Relaxed structures from a DFT study of In on Al's site at the threading edge (a-type) dislocation in AlN (P63mc)

They can include metastable forms and reference structures, such as a clean host or a free molecule. Learned potentials proposed many of the starting structures, and made any amorphous part.

The host after the guest has left (340 Al and 340 N atoms), relaxed in r2SCAN:
680
Lattice="26.4386 0 -0.0002 1.6211 26.9622 -0.0001 0 0 9.9566" pbc="T T T"
Al 23.255 19.119 0.003
Al 26.247 19.391 0.001
Al 24.472 22.069 0.086
N 6.075 8.882 1.84
N 8.924 9.108 1.82
N 22.107 16.175 1.833
N 20.731 18.935 1.825
N 18.999 0.129 1.898
N 15.715 0.246 1.898
N 22.254 0.157 1.898
N 25.576 0.317 1.894
N 12.394 0.44 1.895
N 2.451 0.482 1.894
N 5.768 0.648 1.898
N 9.066 0.683 1.902
N 17.416 2.832 1.895
N 20.628 2.796 1.892
N 23.855 2.848 1.893
N 0.694 2.989 1.893
N 14.162 2.963 1.898
N 4.002 3.165 1.896
N 10.838 3.182 1.89
N 7.375 3.379 1.907
N 19.072 5.482 1.888
N 22.219 5.479 1.888
N 15.933 5.569 1.89
N 25.388 5.558 1.89
N 2.151 5.72 1.893
N 12.783 5.735 1.882
N 5.38 5.957 1.9
N 8.544 6.444 1.887
N 17.61 8.227 1.881
N 20.651 8.166 1.88
N 23.701 8.205 1.88
N 26.727 8.344 1.879
N 14.604 8.376 1.883
N 3.247 8.567 1.874
N 11.649 8.559 1.877
N 19.162 10.895 1.872
N 22.148 10.875 1.871
N 25.12 10.995 1.873
N 16.209 11.051 1.877
N 1.603 11.229 1.876
N 13.286 11.254 1.877
N 4.499 11.482 1.865
N 10.444 11.588 1.86
N 7.424 11.676 1.851
N 20.65 13.547 1.859
N 23.605 13.622 1.864
N 17.728 13.714 1.869
N 14.821 13.944 1.876
N 26.497 13.902 1.877
N 2.979 14.123 1.873
N 11.928 14.194 1.871
N 5.928 14.295 1.867
N 8.941 14.314 1.867
N 19.229 16.34 1.854
N 16.353 16.623 1.874
N 24.948 16.572 1.878
N 1.45 16.775 1.877
N 13.435 16.841 1.875
N 4.417 16.937 1.875
N 7.434 17.004 1.874
N 10.454 16.972 1.875
N 23.286 19.209 1.875
N 17.971 19.277 1.868
N 26.263 19.407 1.878
N 15.039 19.485 1.876
N 2.833 19.563 1.881
N 12.027 19.621 1.88
N 5.894 19.663 1.881
N 8.968 19.683 1.88
N 20.337 21.743 1.899
N 17.007 22.016 1.891
N 24.349 21.96 1.868
N 27.504 22.121 1.89
N 13.78 22.212 1.889
N 4.251 22.263 1.888
N 7.428 22.339 1.888
N 10.597 22.321 1.888
N 22.256 24.386 1.907
N 18.906 24.489 1.902
N 25.644 24.626 1.898
N 15.568 24.712 1.895
N 2.513 24.786 1.893
N 5.789 24.931 1.893
N 12.274 24.914 1.895
N 9.036 24.994 1.894
Al 22.102 17.888 2.449
Al 21.709 20.441 2.437
Al 19.016 1.94 2.474
Al 15.767 2.047 2.476
Al 22.246 1.965 2.474
Al 25.525 2.106 2.475
Al 12.478 2.216 2.482
Al 2.385 2.271 2.475
Al 5.724 2.457 2.473
Al 9.071 2.512 2.476
Al 17.482 4.632 2.478
Al 20.642 4.595 2.476
Al 23.82 4.646 2.476
Al 0.591 4.778 2.477
Al 14.327 4.756 2.483
Al 3.832 4.955 2.474
Al 7.166 5.207 2.469
Al 19.113 7.277 2.478
Al 22.188 7.273 2.478
Al 16.06 7.366 2.482
Al 25.259 7.353 2.479
Al 1.855 7.507 2.48
Al 13.048 7.526 2.49
Al 4.807 7.719 2.477
Al 10.047 7.808 2.489
Al 7.575 8.054 2.453
Al 17.644 10.017 2.478
Al 20.65 9.952 2.476
Al 23.666 9.993 2.477
Al 26.65 10.137 2.478
Al 14.683 10.175 2.479
Al 3.139 10.363 2.474
Al 11.745 10.386 2.471
Al 6.023 10.637 2.47
Al 8.909 10.793 2.467
Al 22.146 12.65 2.473
Al 19.15 12.671 2.474
Al 16.211 12.844 2.475
Al 25.122 12.778 2.476
Al 1.588 13.028 2.474
Al 13.295 13.062 2.473
Al 4.502 13.257 2.474
Al 10.407 13.343 2.476
Al 7.436 13.419 2.475
Al 20.631 15.3 2.468
Al 23.624 15.386 2.472
Al 17.716 15.495 2.471
Al 14.826 15.746 2.473
Al 26.484 15.704 2.474
Al 2.978 15.908 2.476
Al 11.911 15.972 2.476
Al 5.94 16.063 2.477
Al 8.936 16.084 2.476
Al 19.266 18.104 2.461
Al 16.438 18.422 2.473
Al 24.837 18.39 2.471
Al 1.371 18.562 2.477
Al 13.495 18.629 2.475
Al 4.387 18.717 2.476
Al 7.435 18.783 2.475
Al 10.482 18.753 2.475
Al 18.54 21.006 2.454
Al 25.937 21.173 2.454
Al 2.695 21.343 2.47
Al 15.327 21.257 2.465
Al 5.857 21.447 2.472
Al 12.156 21.404 2.47
Al 9.006 21.467 2.472
Al 20.545 23.552 2.466
Al 24.012 23.664 2.46
Al 17.175 23.796 2.468
Al 27.342 23.899 2.467
Al 4.184 24.048 2.471
Al 13.874 24 2.47
Al 7.423 24.13 2.472
Al 10.636 24.112 2.472
Al 22.25 26.222 2.47
Al 18.955 26.301 2.471
Al 25.573 26.405 2.472
Al 15.636 26.501 2.473
Al 2.452 26.571 2.473
Al 5.761 26.727 2.472
Al 12.305 26.716 2.472
Al 9.042 26.799 2.471
Al 11.309 4.83 2.577
N 7.527 8.021 4.315
N 6.021 10.62 4.343
N 8.901 10.771 4.322
N 7.439 13.403 4.348
N 20.625 15.276 4.34
N 23.646 15.356 4.348
N 22.118 17.839 4.308
N 19.273 18.082 4.33
N 19.016 1.956 4.384
N 22.249 1.984 4.383
N 15.764 2.07 4.385
N 25.524 2.131 4.381
N 2.383 2.298 4.383
N 12.465 2.256 4.388
N 5.724 2.484 4.391
N 9.075 2.542 4.397
N 17.482 4.64 4.378
N 20.643 4.604 4.377
N 23.818 4.658 4.377
N 0.584 4.792 4.377
N 14.319 4.771 4.38
N 11.18 4.942 4.356
N 3.819 4.966 4.38
N 7.15 5.21 4.389
N 19.113 7.274 4.37
N 22.186 7.271 4.37
N 25.253 7.348 4.368
N 16.063 7.357 4.371
N 1.837 7.493 4.365
N 13.062 7.508 4.368
N 4.77 7.691 4.357
N 10.079 7.721 4.364
N 20.648 9.943 4.364
N 17.636 10.002 4.365
N 23.671 9.982 4.364
N 26.658 10.119 4.364
N 14.675 10.156 4.367
N 3.144 10.341 4.363
N 11.737 10.354 4.368
N 22.15 12.635 4.356
N 19.139 12.653 4.357
N 16.195 12.823 4.363
N 25.14 12.755 4.36
N 1.603 13.007 4.365
N 13.279 13.037 4.367
N 4.514 13.241 4.358
N 10.392 13.322 4.353
N 17.705 15.475 4.355
N 14.814 15.723 4.366
N 26.497 15.682 4.366
N 2.988 15.893 4.365
N 11.9 15.954 4.363
N 5.946 16.053 4.361
N 8.933 16.073 4.36
N 16.445 18.401 4.364
N 24.849 18.361 4.365
N 1.371 18.553 4.372
N 13.497 18.617 4.369
N 4.389 18.713 4.37
N 10.483 18.748 4.369
N 7.436 18.781 4.369
N 21.743 20.514 4.376
N 18.563 21.015 4.388
N 25.959 21.175 4.371
N 15.338 21.262 4.383
N 2.693 21.351 4.379
N 12.161 21.41 4.379
N 5.857 21.456 4.378
N 9.008 21.475 4.377
N 20.549 23.576 4.395
N 24.008 23.721 4.38
N 17.178 23.82 4.386
N 27.341 23.924 4.385
N 13.874 24.021 4.384
N 4.184 24.07 4.383
N 7.425 24.148 4.382
N 10.636 24.129 4.382
N 22.252 26.243 4.391
N 18.953 26.325 4.388
N 25.573 26.438 4.383
N 15.632 26.531 4.385
N 2.452 26.601 4.383
N 12.302 26.743 4.388
N 5.763 26.753 4.386
N 9.043 26.822 4.387
Al 10.839 3.24 4.949
Al 12.758 5.734 4.944
Al 5.354 5.966 4.943
Al 8.505 6.515 4.928
Al 8.906 9.059 4.938
Al 20.778 18.903 4.943
Al 18.997 0.151 4.961
Al 22.257 0.185 4.962
Al 15.712 0.272 4.961
Al 25.579 0.349 4.963
Al 2.451 0.512 4.963
Al 12.392 0.472 4.96
Al 5.768 0.673 4.96
Al 9.063 0.704 4.959
Al 17.417 2.848 4.961
Al 20.629 2.813 4.962
Al 23.857 2.87 4.96
Al 0.692 3.013 4.96
Al 14.162 2.985 4.955
Al 3.997 3.189 4.958
Al 7.369 3.401 4.955
Al 19.074 5.489 4.962
Al 22.218 5.488 4.961
Al 15.935 5.573 4.96
Al 25.384 5.569 4.959
Al 2.138 5.728 4.954
Al 17.609 8.221 4.965
Al 20.65 8.164 4.964
Al 23.701 8.202 4.964
Al 26.725 8.334 4.964
Al 14.604 8.365 4.966
Al 3.238 8.547 4.962
Al 11.636 8.529 4.96
Al 6.066 8.86 4.951
Al 19.155 10.884 4.966
Al 22.15 10.866 4.966
Al 16.198 11.035 4.965
Al 25.13 10.979 4.966
Al 1.614 11.208 4.963
Al 13.272 11.23 4.963
Al 4.509 11.463 4.96
Al 10.42 11.556 4.961
Al 7.428 11.651 4.957
Al 20.645 13.532 4.964
Al 23.618 13.603 4.966
Al 17.715 13.696 4.963
Al 14.806 13.92 4.963
Al 26.512 13.879 4.962
Al 2.994 14.103 4.964
Al 11.908 14.17 4.965
Al 5.938 14.278 4.963
Al 8.936 14.299 4.962
Al 22.114 16.154 4.957
Al 19.229 16.323 4.958
Al 24.954 16.542 4.961
Al 16.346 16.6 4.962
Al 1.457 16.757 4.969
Al 13.426 16.821 4.966
Al 4.425 16.924 4.967
Al 7.435 16.995 4.965
Al 10.449 16.96 4.966
Al 23.255 19.119 4.982
Al 18.005 19.249 4.966
Al 26.247 19.391 4.979
Al 15.055 19.469 4.969
Al 2.83 19.557 4.971
Al 12.033 19.614 4.968
Al 5.894 19.661 4.968
Al 8.971 19.68 4.967
Al 20.35 21.749 4.958
Al 17.018 22.026 4.963
Al 27.511 22.14 4.973
Al 13.785 22.221 4.964
Al 4.251 22.276 4.967
Al 7.43 22.348 4.965
Al 10.6 22.329 4.964
Al 22.25 24.416 4.965
Al 18.904 24.515 4.962
Al 15.568 24.736 4.963
Al 25.655 24.667 4.971
Al 2.515 24.815 4.966
Al 12.273 24.933 4.962
Al 5.791 24.953 4.964
Al 9.037 25.01 4.962
Al 24.471 22.069 5.064
N 6.075 8.882 6.818
N 8.924 9.108 6.798
N 22.148 10.876 6.85
N 4.499 11.482 6.843
N 10.444 11.588 6.838
N 7.424 11.676 6.829
N 20.65 13.547 6.837
N 23.605 13.622 6.842
N 17.728 13.714 6.848
N 11.928 14.194 6.85
N 5.928 14.295 6.845
N 8.941 14.314 6.846
N 22.107 16.175 6.811
N 19.229 16.34 6.833
N 20.731 18.935 6.804
N 17.971 19.277 6.846
N 24.349 21.96 6.846
N 18.999 0.129 6.876
N 15.715 0.246 6.876
N 22.254 0.157 6.876
N 25.576 0.317 6.873
N 12.394 0.44 6.873
N 2.451 0.482 6.873
N 5.768 0.648 6.876
N 9.066 0.683 6.881
N 17.416 2.832 6.873
N 20.628 2.796 6.871
N 23.855 2.848 6.872
N 0.694 2.989 6.872
N 14.162 2.963 6.876
N 4.002 3.165 6.875
N 10.838 3.182 6.869
N 7.375 3.379 6.885
N 19.072 5.482 6.866
N 22.219 5.479 6.866
N 15.933 5.569 6.868
N 25.388 5.558 6.868
N 2.151 5.72 6.871
N 12.782 5.735 6.86
N 5.38 5.957 6.878
N 8.544 6.444 6.865
N 17.61 8.227 6.859
N 20.651 8.166 6.858
N 23.701 8.205 6.858
N 26.727 8.344 6.858
N 14.604 8.376 6.861
N 3.247 8.567 6.852
N 11.649 8.558 6.855
N 19.162 10.895 6.85
N 25.12 10.995 6.852
N 16.209 11.051 6.855
N 1.603 11.229 6.854
N 13.286 11.254 6.856
N 14.821 13.944 6.855
N 26.497 13.902 6.855
N 2.979 14.123 6.851
N 16.353 16.623 6.853
N 24.948 16.572 6.856
N 1.45 16.775 6.855
N 13.435 16.841 6.854
N 4.417 16.937 6.854
N 7.434 17.004 6.853
N 10.454 16.972 6.853
N 23.286 19.209 6.853
N 26.263 19.407 6.856
N 15.039 19.485 6.855
N 2.833 19.563 6.859
N 12.027 19.621 6.858
N 5.894 19.663 6.859
N 8.968 19.683 6.859
N 20.337 21.743 6.878
N 17.007 22.016 6.869
N 27.504 22.121 6.868
N 13.78 22.212 6.868
N 4.251 22.263 6.867
N 7.428 22.339 6.866
N 10.597 22.321 6.867
N 22.256 24.386 6.886
N 18.906 24.489 6.88
N 25.644 24.626 6.876
N 15.568 24.712 6.873
N 2.513 24.786 6.872
N 5.789 24.931 6.871
N 12.274 24.914 6.873
N 9.036 24.994 6.873
Al 7.166 5.207 7.447
Al 7.575 8.054 7.432
Al 11.745 10.386 7.449
Al 6.023 10.637 7.448
Al 8.909 10.793 7.446
Al 20.631 15.3 7.447
Al 17.716 15.495 7.449
Al 22.102 17.888 7.427
Al 19.266 18.104 7.439
Al 24.837 18.39 7.449
Al 21.709 20.441 7.415
Al 18.54 21.005 7.432
Al 25.937 21.173 7.432
Al 2.695 21.343 7.449
Al 15.327 21.257 7.443
Al 12.156 21.404 7.448
Al 20.545 23.552 7.444
Al 24.011 23.664 7.438
Al 17.175 23.796 7.446
Al 27.342 23.899 7.445
Al 4.184 24.048 7.45
Al 13.874 24 7.448
Al 22.25 26.222 7.449
Al 18.955 26.301 7.449
Al 25.573 26.405 7.45
Al 9.042 26.799 7.45
Al 19.016 1.94 7.452
Al 15.767 2.047 7.454
Al 22.246 1.965 7.452
Al 25.525 2.106 7.453
Al 12.478 2.216 7.46
Al 2.385 2.271 7.453
Al 5.724 2.457 7.452
Al 9.071 2.512 7.455
Al 17.482 4.632 7.456
Al 20.642 4.595 7.454
Al 23.82 4.646 7.454
Al 0.591 4.778 7.455
Al 14.327 4.756 7.462
Al 3.832 4.955 7.453
Al 19.113 7.277 7.457
Al 22.188 7.273 7.456
Al 16.06 7.366 7.46
Al 25.259 7.353 7.457
Al 1.855 7.507 7.459
Al 13.048 7.526 7.468
Al 4.807 7.719 7.455
Al 10.047 7.808 7.467
Al 17.644 10.017 7.456
Al 20.65 9.952 7.454
Al 23.666 9.993 7.455
Al 26.65 10.137 7.456
Al 14.683 10.175 7.457
Al 3.139 10.363 7.452
Al 22.146 12.65 7.451
Al 19.15 12.671 7.452
Al 16.211 12.844 7.453
Al 25.122 12.778 7.454
Al 1.588 13.028 7.453
Al 13.295 13.062 7.451
Al 4.502 13.257 7.452
Al 10.407 13.343 7.455
Al 7.436 13.419 7.453
Al 23.624 15.386 7.45
Al 14.826 15.746 7.452
Al 26.484 15.704 7.453
Al 2.978 15.908 7.454
Al 11.911 15.972 7.455
Al 5.94 16.063 7.455
Al 8.936 16.084 7.455
Al 16.438 18.422 7.451
Al 1.371 18.562 7.455
Al 13.495 18.629 7.453
Al 4.387 18.717 7.454
Al 7.435 18.783 7.453
Al 10.482 18.753 7.453
Al 5.857 21.447 7.451
Al 9.006 21.467 7.451
Al 7.423 24.13 7.45
Al 10.636 24.112 7.45
Al 15.636 26.501 7.452
Al 2.452 26.571 7.451
Al 5.761 26.727 7.45
Al 12.305 26.716 7.45
Al 11.309 4.83 7.555
N 11.18 4.942 9.334
N 19.113 7.274 9.349
N 22.186 7.271 9.348
N 25.253 7.348 9.347
N 16.063 7.357 9.349
N 1.837 7.493 9.343
N 13.063 7.508 9.346
N 4.77 7.691 9.336
N 10.079 7.721 9.342
N 7.527 8.021 9.293
N 20.648 9.943 9.342
N 17.636 10.002 9.343
N 23.671 9.982 9.342
N 26.658 10.119 9.342
N 14.675 10.156 9.345
N 3.144 10.341 9.341
N 11.737 10.354 9.346
N 6.021 10.62 9.321
N 8.901 10.771 9.3
N 22.15 12.635 9.335
N 19.139 12.653 9.335
N 16.195 12.823 9.341
N 25.14 12.755 9.338
N 1.603 13.007 9.343
N 13.279 13.037 9.345
N 4.514 13.241 9.336
N 10.392 13.322 9.331
N 7.439 13.403 9.326
N 20.625 15.276 9.319
N 23.646 15.356 9.327
N 17.705 15.475 9.333
N 14.814 15.723 9.344
N 26.497 15.682 9.344
N 2.988 15.893 9.344
N 11.9 15.954 9.341
N 5.946 16.053 9.339
N 8.933 16.073 9.339
N 22.118 17.839 9.287
N 19.273 18.082 9.308
N 16.445 18.401 9.342
N 24.849 18.361 9.343
N 1.371 18.553 9.35
N 13.497 18.617 9.347
N 4.389 18.713 9.348
N 10.483 18.748 9.347
N 7.436 18.781 9.347
N 25.959 21.175 9.35
N 19.016 1.956 9.362
N 22.249 1.984 9.361
N 15.764 2.07 9.363
N 25.524 2.131 9.359
N 2.383 2.298 9.361
N 12.465 2.256 9.366
N 5.724 2.484 9.369
N 9.075 2.542 9.376
N 17.482 4.64 9.357
N 20.643 4.604 9.356
N 23.818 4.658 9.355
N 0.584 4.792 9.356
N 14.319 4.771 9.358
N 3.819 4.966 9.358
N 7.15 5.21 9.367
N 21.743 20.514 9.354
N 18.563 21.015 9.367
N 15.338 21.262 9.361
N 2.693 21.351 9.358
N 12.161 21.41 9.357
N 5.857 21.456 9.356
N 9.008 21.475 9.355
N 20.549 23.576 9.373
N 24.008 23.721 9.358
N 17.178 23.82 9.364
N 27.341 23.924 9.364
N 13.874 24.021 9.363
N 4.184 24.07 9.361
N 7.425 24.148 9.36
N 10.636 24.129 9.36
N 22.252 26.243 9.369
N 18.953 26.325 9.366
N 25.573 26.438 9.361
N 15.632 26.531 9.364
N 2.452 26.601 9.362
N 12.302 26.743 9.366
N 5.763 26.753 9.364
N 9.043 26.822 9.365
Al 18.997 0.151 9.939
Al 22.257 0.185 9.94
Al 15.712 0.272 9.939
Al 25.579 0.349 9.942
Al 2.451 0.512 9.941
Al 12.392 0.472 9.938
Al 5.768 0.673 9.939
Al 9.063 0.704 9.938
Al 17.417 2.848 9.939
Al 20.629 2.813 9.94
Al 23.857 2.87 9.938
Al 0.692 3.013 9.938
Al 14.162 2.985 9.934
Al 3.997 3.189 9.936
Al 10.839 3.24 9.927
Al 7.369 3.401 9.934
Al 19.074 5.489 9.94
Al 22.218 5.488 9.94
Al 15.935 5.573 9.938
Al 25.384 5.569 9.937
Al 2.138 5.728 9.932
Al 12.758 5.734 9.922
Al 5.354 5.966 9.921
Al 8.505 6.515 9.906
Al 17.609 8.221 9.943
Al 20.65 8.164 9.943
Al 23.701 8.202 9.942
Al 26.725 8.334 9.942
Al 14.604 8.365 9.944
Al 3.238 8.547 9.941
Al 11.636 8.529 9.938
Al 6.066 8.86 9.929
Al 8.906 9.059 9.916
Al 19.155 10.884 9.944
Al 22.15 10.866 9.944
Al 16.198 11.035 9.943
Al 25.13 10.979 9.944
Al 1.614 11.208 9.941
Al 13.272 11.23 9.941
Al 4.509 11.463 9.939
Al 10.42 11.556 9.939
Al 7.428 11.651 9.936
Al 20.645 13.532 9.943
Al 23.618 13.603 9.944
Al 17.715 13.696 9.941
Al 14.806 13.92 9.941
Al 26.512 13.879 9.941
Al 2.994 14.103 9.943
Al 11.908 14.17 9.943
Al 5.938 14.278 9.941
Al 8.936 14.299 9.94
Al 22.114 16.154 9.935
Al 19.229 16.323 9.937
Al 24.954 16.542 9.94
Al 16.346 16.6 9.941
Al 1.457 16.757 9.947
Al 13.426 16.821 9.945
Al 4.425 16.924 9.946
Al 7.435 16.995 9.944
Al 10.449 16.96 9.944
Al 20.778 18.903 9.921
Al 18.005 19.249 9.944
Al 15.055 19.469 9.947
Al 2.83 19.557 9.95
Al 12.033 19.614 9.946
Al 5.894 19.661 9.946
Al 8.971 19.68 9.945
Al 20.35 21.749 9.936
Al 17.018 22.026 9.941
Al 13.785 22.221 9.942
Al 4.251 22.276 9.946
Al 7.43 22.348 9.943
Al 10.6 22.329 9.943
Al 22.25 24.416 9.943
Al 18.904 24.515 9.94
Al 15.568 24.736 9.941
Al 25.655 24.666 9.95
Al 2.515 24.815 9.945
Al 12.273 24.933 9.941
Al 5.791 24.953 9.942
Al 9.037 25.01 9.941
Al 27.511 22.14 9.952
